Relaxed structures: R-3m Ca2PI(10-14) on F-43m InP(110)

2 cells of Ca2PI(10-14) on 3 of InP(110), with [1-210] along [1-10]; the film is strained by −0.7% and −3.0% in the plane and +1.0% along its normal. The learned potential PET-MAD placed the film on the substrate, for up to three pairs of terminations. DFT then relaxed up to 6 Å on each side of the interface, with the rest of the substrate held and the rest of the film rigid, and the same atoms of each slab alone.

The interface (24 Ca, 12 I, 33 In and 45 P atoms), relaxed in r2SCAN+rVV10:
114
Lattice="4.162 0 0 0 17.658 0 0 0 53.76" pbc="T T F"
P 2.079 4.235 7.179
P 2.079 10.121 7.179
P 2.079 16.007 7.179
In 4.16 5.468 7.84
In 4.16 11.354 7.84
In 4.16 17.24 7.84
In 2.084 2.93 9.399
In 2.084 8.816 9.399
In 2.084 14.702 9.399
P 0.002 1.466 9.499
P 0.002 7.352 9.499
P 0.002 13.238 9.499
P 2.082 4.383 11.533
P 2.082 10.269 11.533
P 2.082 16.155 11.533
In 0.002 5.865 11.593
In 0.002 11.752 11.593
In 0.002 17.637 11.593
P 0 1.472 13.639
In 2.081 2.943 13.639
P 0 7.357 13.639
In 2.081 8.829 13.639
P 0 13.243 13.639
In 2.081 14.715 13.639
In 0 0 15.72
P 2.081 4.415 15.72
In 0 5.886 15.72
P 2.081 10.3 15.72
In 0 11.772 15.72
P 2.081 16.186 15.72
P 0 1.472 17.801
In 2.081 2.943 17.801
P 0 7.357 17.801
In 2.081 8.829 17.801
P 0 13.243 17.801
In 2.081 14.715 17.801
In 0 0 19.882
P 2.081 4.415 19.882
In 0 5.886 19.882
P 2.081 10.3 19.882
In 0 11.772 19.882
P 2.081 16.186 19.882
P 0 1.472 21.963
In 2.081 2.943 21.963
P 0 7.357 21.963
In 2.081 8.829 21.963
P 0 13.243 21.963
In 2.081 14.715 21.963
In 4.16 11.693 23.928
P 2.079 10.28 24.008
P 2.079 16.314 23.953
P 2.079 4.334 24.128
In 4.16 5.83 24.055
In 4.16 0.137 24.177
P 4.159 13.264 25.895
In 2.078 14.7 25.861
P 4.158 7.409 26.083
In 2.077 8.82 26.083
In 2.076 2.99 26.368
P 4.157 1.438 26.454
In 4.158 11.542 27.667
P 2.075 15.753 28.076
P 2.077 10.268 28.19
P 2.074 4.618 28.342
In 4.155 6.126 28.267
In 4.155 17.149 28.295
P 4.154 7.496 30.696
Ca 2.073 14.904 30.709
Ca 2.073 5.635 30.905
Ca 2.073 9.465 30.93
I 4.154 12.363 30.943
P 4.154 16.815 30.998
Ca 2.073 0.972 31.333
I 4.154 3.288 31.273
Ca 4.154 7.898 33.647
Ca 4.154 16.794 33.845
P 2.073 9.752 33.912
P 2.073 0.956 34.138
I 2.072 14.243 34.056
I 2.073 5.423 34.163
Ca 4.154 11.63 34.248
Ca 4.154 2.83 34.38
Ca 2.073 1.138 36.903
Ca 2.073 9.967 36.903
P 4.153 3.009 37.169
I 4.154 7.424 37.169
P 4.153 11.838 37.169
I 4.154 16.253 37.169
Ca 2.072 4.881 37.43
Ca 2.072 13.71 37.43
Ca 4.154 3.194 40.02
Ca 4.154 12.023 40.02
I 2.073 0.651 40.285
P 2.072 5.066 40.286
I 2.073 9.48 40.285
P 2.072 13.895 40.286
Ca 4.153 6.937 40.546
Ca 4.153 15.766 40.546
Ca 2.074 5.254 43.15
Ca 2.074 14.083 43.15
I 4.153 2.72 43.345
I 4.153 11.549 43.345
P 4.154 7.117 43.378
P 4.154 15.946 43.378
Ca 2.073 0.166 43.622
Ca 2.073 8.995 43.622
Ca 4.155 7.356 46.219
Ca 4.155 16.185 46.219
P 2.074 0.403 46.45
P 2.074 9.232 46.45
Ca 4.157 2.167 46.553
I 2.075 4.761 46.609
Ca 4.157 10.996 46.553
I 2.075 13.59 46.609

The strained slab of R-3m Ca2PI(10-14) alone (24 Ca, 12 I and 12 P atoms), relaxed in r2SCAN+rVV10:
48
Lattice="4.162 0 0 0 17.658 0 0 0 28.8" pbc="T T F"
I 4.152 3.316 6.491
I 4.152 12.145 6.492
Ca 2.072 5.903 6.562
Ca 2.072 14.732 6.562
P 4.153 7.676 6.668
P 4.153 16.505 6.668
Ca 2.072 0.718 6.902
Ca 2.072 9.547 6.902
Ca 4.153 7.918 9.496
Ca 4.153 16.747 9.496
P 2.071 0.959 9.736
P 2.072 9.788 9.736
I 2.071 5.35 9.769
I 2.072 14.179 9.769
Ca 4.153 2.815 9.98
Ca 4.152 11.644 9.98
Ca 2.072 1.134 12.575
Ca 2.072 9.963 12.575
P 4.152 3.005 12.841
I 4.153 7.419 12.841
P 4.152 11.834 12.841
I 4.153 16.248 12.841
Ca 2.071 4.877 13.102
Ca 2.071 13.706 13.102
Ca 4.153 3.19 15.692
Ca 4.153 12.019 15.692
I 2.072 0.646 15.957
P 2.071 5.061 15.957
I 2.072 9.475 15.957
P 2.071 13.89 15.957
Ca 4.152 6.933 16.218
Ca 4.152 15.762 16.218
Ca 2.072 5.249 18.822
Ca 2.072 14.079 18.822
I 4.152 2.716 19.017
P 4.153 7.113 19.05
I 4.152 11.545 19.017
P 4.153 15.942 19.05
Ca 2.072 0.161 19.294
Ca 2.072 8.99 19.294
Ca 4.154 7.352 21.891
Ca 4.154 16.181 21.891
P 2.073 0.398 22.121
P 2.073 9.227 22.121
Ca 4.156 2.163 22.225
Ca 4.156 10.992 22.225
I 2.074 4.757 22.281
I 2.074 13.586 22.281
